Relaxed crystal structures

In2C (I4/mmm), relaxed in r2SCAN:
{"group": "I4/mmm", "cell": {"a": 3.399, "c": 48.117}, "sites": [["In", "4e", 0, 0, 0.0723], ["In", "4e", 0, 0, 0.1349], ["In", "4e", 0, 0, 0.2262], ["In", "4e", 0, 0, 0.32], ["C", "8i", 0.301, 0, 0]]}

In2C (Pma2), relaxed in r2SCAN:
{"group": "Pma2", "cell": {"a": 4.894, "b": 72.123, "c": 4.271}, "sites": [["C", "2a", 0, 0, 0], ["C", "2a", 0, 0, 0.333], ["C", "2c", 0.25, 0, 0.5], ["C", "2c", 0.25, 0, 0.833], ["C", "4d", 0, 0.049, 0.33], ["C", "4d", 0, 0.049, 0.663], ["C", "2c", 0.25, 0.049, 0.8299], ["C", "2c", 0.25, 0.049, 0.163], ["C", "2c", 0.25, 0.951, 0.83], ["C", "2c", 0.25, 0.951, 0.1631], ["In", "2c", 0.25, 0.1016, 0.2834], ["In", "2c", 0.25, 0.136, 0.7833], ["In", "2c", 0.25, 0.1697, 0.283], ["In", "2c", 0.25, 0.2041, 0.7822], ["In", "2c", 0.25, 0.2384, 0.282], ["In", "2c", 0.25, 0.273, 0.7817], ["In", "2c", 0.25, 0.3076, 0.2818], ["In", "2c", 0.25, 0.3421, 0.7819], ["In", "2c", 0.25, 0.3767, 0.2821], ["In", "2c", 0.25, 0.4112, 0.7821], ["In", "2c", 0.25, 0.446, 0.2812], ["In", "2c", 0.25, 0.4808, 0.7805], ["In", "2c", 0.25, 0.5153, 0.2805], ["In", "2c", 0.25, 0.5499, 0.7812], ["In", "2c", 0.25, 0.5847, 0.2821], ["In", "2c", 0.25, 0.6196, 0.7821], ["In", "2c", 0.25, 0.6547, 0.2819], ["In", "2c", 0.25, 0.6893, 0.7819], ["In", "2c", 0.25, 0.7239, 0.2817], ["In", "2c", 0.25, 0.7592, 0.7821], ["In", "2c", 0.25, 0.794, 0.2822], ["In", "2c", 0.25, 0.8293, 0.7831], ["In", "2c", 0.25, 0.8635, 0.2834], ["In", "2c", 0.25, 0.8979, 0.7838]]}

In2C (P-3), relaxed in r2SCAN:
{"group": "P-3", "cell": {"a": 6.524, "c": 24.291}, "sites": [["C", "6g", 0.1904, 0.2381, 0], ["C", "6g", 0.4762, 0.0953, 0], ["C", "2d", "1/3", "2/3", 0], ["In", "1b", 0, 0, 0.5], ["In", "3f", 0.5, 0, 0.5], ["In", "2d", "1/3", "2/3", 0.6163], ["In", "6g", 0.8334, 0.6667, 0.6163], ["In", "2d", "1/3", "2/3", 0.2709], ["In", "6g", 0.8333, 0.6667, 0.2709], ["In", "2c", 0, 0, 0.8432], ["In", "6g", 0.5, 0, 0.8431]]}

In2C (I-4m2), relaxed in r2SCAN:
{"group": "I-4m2", "cell": {"a": 3.733, "c": 10.263}, "sites": [["C", "2a", 0, 0, 0], ["In", "4f", 0, 0.5, 0.1118]]}

In2C (P-3m1), relaxed in r2SCAN:
{"group": "P-3m1", "cell": {"a": 3.522, "c": 4.966}, "sites": [["C", "1a", 0, 0, 0], ["In", "2d", "1/3", "2/3", 0.2478]]}

In2C (I4/mmm), relaxed in r2SCAN:
{"group": "I4/mmm", "cell": {"a": 3.594, "c": 22.61}, "sites": [["C", "4e", 0, 0, 0.0271], ["In", "4e", 0, 0, 0.1195], ["In", "4e", 0, 0, 0.2978]]}

In2C (P-3), relaxed in r2SCAN:
{"group": "P-3", "cell": {"a": 4.249, "c": 102.58}, "sites": [["C", "2c", 0, 0, 0.0172], ["C", "2d", "1/3", "2/3", 0.0172], ["C", "2d", "1/3", "2/3", 0.9828], ["C", "6g", 0.3333, 0, 0.0172], ["C", "2c", 0, 0, 0.0516], ["C", "2d", "1/3", "2/3", 0.0516], ["C", "2d", "1/3", "2/3", 0.9484], ["C", "6g", 0.6667, -0.0001, 0.0516], ["In", "2d", "1/3", "2/3", 0.4912], ["In", "2c", 0, 0, 0.4735], ["In", "2d", "1/3", "2/3", 0.5441], ["In", "2d", "1/3", "2/3", 0.4382], ["In", "2c", 0, 0, 0.4206], ["In", "2d", "1/3", "2/3", 0.597], ["In", "2d", "1/3", "2/3", 0.3853], ["In", "2c", 0, 0, 0.3676], ["In", "2d", "1/3", "2/3", 0.65], ["In", "2d", "1/3", "2/3", 0.3324], ["In", "2c", 0, 0, 0.3147], ["In", "2d", "1/3", "2/3", 0.703], ["In", "2d", "1/3", "2/3", 0.2794], ["In", "2c", 0, 0, 0.2617], ["In", "2d", "1/3", "2/3", 0.7559], ["In", "2d", "1/3", "2/3", 0.2266], ["In", "2c", 0, 0, 0.2089], ["In", "2d", "1/3", "2/3", 0.8089], ["In", "2d", "1/3", "2/3", 0.1736], ["In", "2c", 0, 0, 0.1563], ["In", "2d", "1/3", "2/3", 0.8615], ["In", "2d", "1/3", "2/3", 0.1208], ["In", "2c", 0, 0, 0.1043], ["In", "2d", "1/3", "2/3", 0.913]]}

In2C (P2), relaxed in r2SCAN:
{"group": "P2", "cell": {"a": 4.879, "b": 4.245, "c": 75.681, "beta": 81.87}, "sites": [["C", "1a", 0, 0, 0], ["C", "1a", 0, 0.3331, 0], ["C", "1c", 0.5, 0, 0], ["C", "1c", 0.5, 0.3331, 0], ["C", "2e", 0.25, 0.5, 0], ["C", "2e", 0.25, 0.8331, 0], ["C", "2e", -0.105, 0.3325, 0.0471], ["C", "2e", -0.105, 0.6656, 0.0471], ["C", "2e", 0.395, 0.3325, 0.0471], ["C", "2e", 0.395, 0.6656, 0.0471], ["C", "2e", 0.145, 0.8325, 0.0471], ["C", "2e", 0.145, 0.1656, 0.0471], ["C", "2e", 0.645, 0.8324, 0.0471], ["C", "2e", 0.645, 0.1656, 0.0471], ["In", "2e", 0.472, 0.2437, 0.0982], ["In", "2e", 0.972, 0.7439, 0.0982], ["In", "2e", 0.398, 0.7454, 0.131], ["In", "2e", -0.1019, 0.2454, 0.131], ["In", "2e", 0.5651, 0.4881, 0.1663], ["In", "2e", 0.065, 0.9881, 0.1663], ["In", "2e", 0.7444, 0.729, 0.2021], ["In", "2e", 0.2444, 0.229, 0.2021], ["In", "2e", 0.9346, 0.4945, 0.2387], ["In", "2e", 0.4346, 0.9945, 0.2387], ["In", "2e", 0.9476, 0.9768, 0.2727], ["In", "2e", 0.4476, 0.4768, 0.2727], ["In", "2e", 0.7809, 0.479, 0.3068], ["In", "2e", 0.2809, 0.979, 0.3068], ["In", "2e", 0.7827, 0.9929, 0.3402], ["In", "2e", 0.2827, 0.4929, 0.3402], ["In", "2e", -0.0398, 0.246, 0.3767], ["In", "2e", 0.4602, 0.746, 0.3767], ["In", "2e", 0.155, 1.0234, 0.413], ["In", "2e", 0.655, 0.5234, 0.413], ["In", "2e", 0.3331, 0.2773, 0.4494], ["In", "2e", 0.8331, 0.7773, 0.4494], ["In", "2e", 0.3377, 0.7936, 0.4829], ["In", "2e", 0.8377, 0.2936, 0.4829]]}

In2C (P-1), relaxed in r2SCAN:
{"group": "P-1", "cell": {"a": 4.873, "b": 4.242, "c": 75.807, "alpha": 92.09, "beta": 95.02, "gamma": 90.04}, "sites": [["C", "2i", 0, 0.3335, 0], ["C", "2i", 0.5, 0.3335, 0], ["C", "2i", 0.25, 0.8335, 0], ["C", "2i", 0.75, 0.8335, 0], ["C", "2i", 0.0646, 0.6967, 0.0467], ["C", "2i", 0.0646, 0.0298, 0.0467], ["C", "2i", 0.5646, 0.6967, 0.0467], ["C", "2i", 0.5645, 0.0298, 0.0467], ["C", "2i", 0.3146, 0.1967, 0.0467], ["C", "2i", 0.3145, 0.5298, 0.0467], ["C", "2i", 0.8146, 0.1967, 0.0467], ["C", "2i", 0.8146, 0.5298, 0.0467], ["In", "2i", 0.1065, 0.0999, 0.4819], ["In", "2i", 0.6065, 0.5999, 0.4819], ["In", "2i", 0.3525, 0.8894, 0.446], ["In", "2i", 0.8525, 0.3894, 0.446], ["In", "2i", 0.4072, 0.3313, 0.4127], ["In", "2i", -0.0928, 0.8313, 0.4127], ["In", "2i", 0.6586, 1.1203, 0.3767], ["In", "2i", 0.1586, 0.6203, 0.3767], ["In", "2i", -0.1195, 0.3145, 0.3406], ["In", "2i", 0.3805, 0.8145, 0.3406], ["In", "2i", 0.0964, 1.0527, 0.3043], ["In", "2i", 0.5964, 0.5527, 0.3043], ["In", "2i", 0.6369, 0.0147, 0.2709], ["In", "2i", 0.1369, 0.5147, 0.2709], ["In", "2i", 1.0029, 0.9739, 0.2372], ["In", "2i", 0.5029, 0.4739, 0.2372], ["In", "2i", 0.1817, 0.2189, 0.2006], ["In", "2i", 0.6817, 0.7189, 0.2006], ["In", "2i", 0.3733, 0.9325, 0.1651], ["In", "2i", 0.8733, 0.4325, 0.1651], ["In", "2i", 0.5768, 0.1605, 0.1299], ["In", "2i", 0.0768, 0.6605, 0.1299], ["In", "2i", 0.0342, 0.1399, 0.0975], ["In", "2i", 0.5342, 0.6399, 0.0975]]}

In2C (Pma2), no spin, relaxed in r2SCAN:
{"group": "Pma2", "cell": {"a": 4.871, "b": 25.257, "c": 4.261}, "sites": [["C", "2a", 0, 0, 0.33], ["C", "2a", 0, 0, 0.6629], ["C", "2c", 0.25, 0, 0.83], ["C", "2c", 0.25, 0, 0.1629], ["In", "2c", 0.25, 0.1522, 0.2624], ["In", "2c", 0.25, 0.2514, 0.7626], ["In", "2c", 0.25, 0.349, 0.2626], ["In", "2c", 0.25, 0.45, 0.7627], ["In", "2c", 0.25, 0.55, 0.2627], ["In", "2c", 0.25, 0.651, 0.7627], ["In", "2c", 0.25, 0.7486, 0.2626], ["In", "2c", 0.25, 0.8477, 0.7626]]}

In2C (P2/m), relaxed in r2SCAN:
{"group": "P2/m", "cell": {"a": 4.885, "b": 4.262, "c": 49.098, "beta": 90.48}, "sites": [["In", "2m", 0.0932, 0, 0.1645], ["In", "2m", 0.3022, 0, 0.2671], ["In", "2m", 0.3312, 0, 0.371], ["In", "2m", 0.1931, 0, 0.4736], ["In", "2m", 0.2461, 0, 0.5773], ["In", "2m", 0.27, 0, 0.6814], ["In", "2m", 0.2908, 0, 0.7845], ["In", "2m", 0.4367, 0, 0.886], ["In", "2n", 0.0632, 0.5, 0.1141], ["In", "2n", 0.2092, 0.5, 0.2155], ["In", "2n", 0.23, 0.5, 0.3186], ["In", "2n", 0.2539, 0.5, 0.4227], ["In", "2n", 0.3069, 0.5, 0.5264], ["In", "2n", 0.1688, 0.5, 0.629], ["In", "2n", 0.1978, 0.5, 0.7329], ["In", "2n", 0.4068, 0.5, 0.8355], ["C", "4o", 0.1277, 0.3335, 0.0362], ["C", "4o", 0.1223, 0.1665, 0.9638], ["C", "4o", 0.3777, 0.1665, 0.0362], ["C", "4o", 0.3723, 0.3335, 0.9638]]}
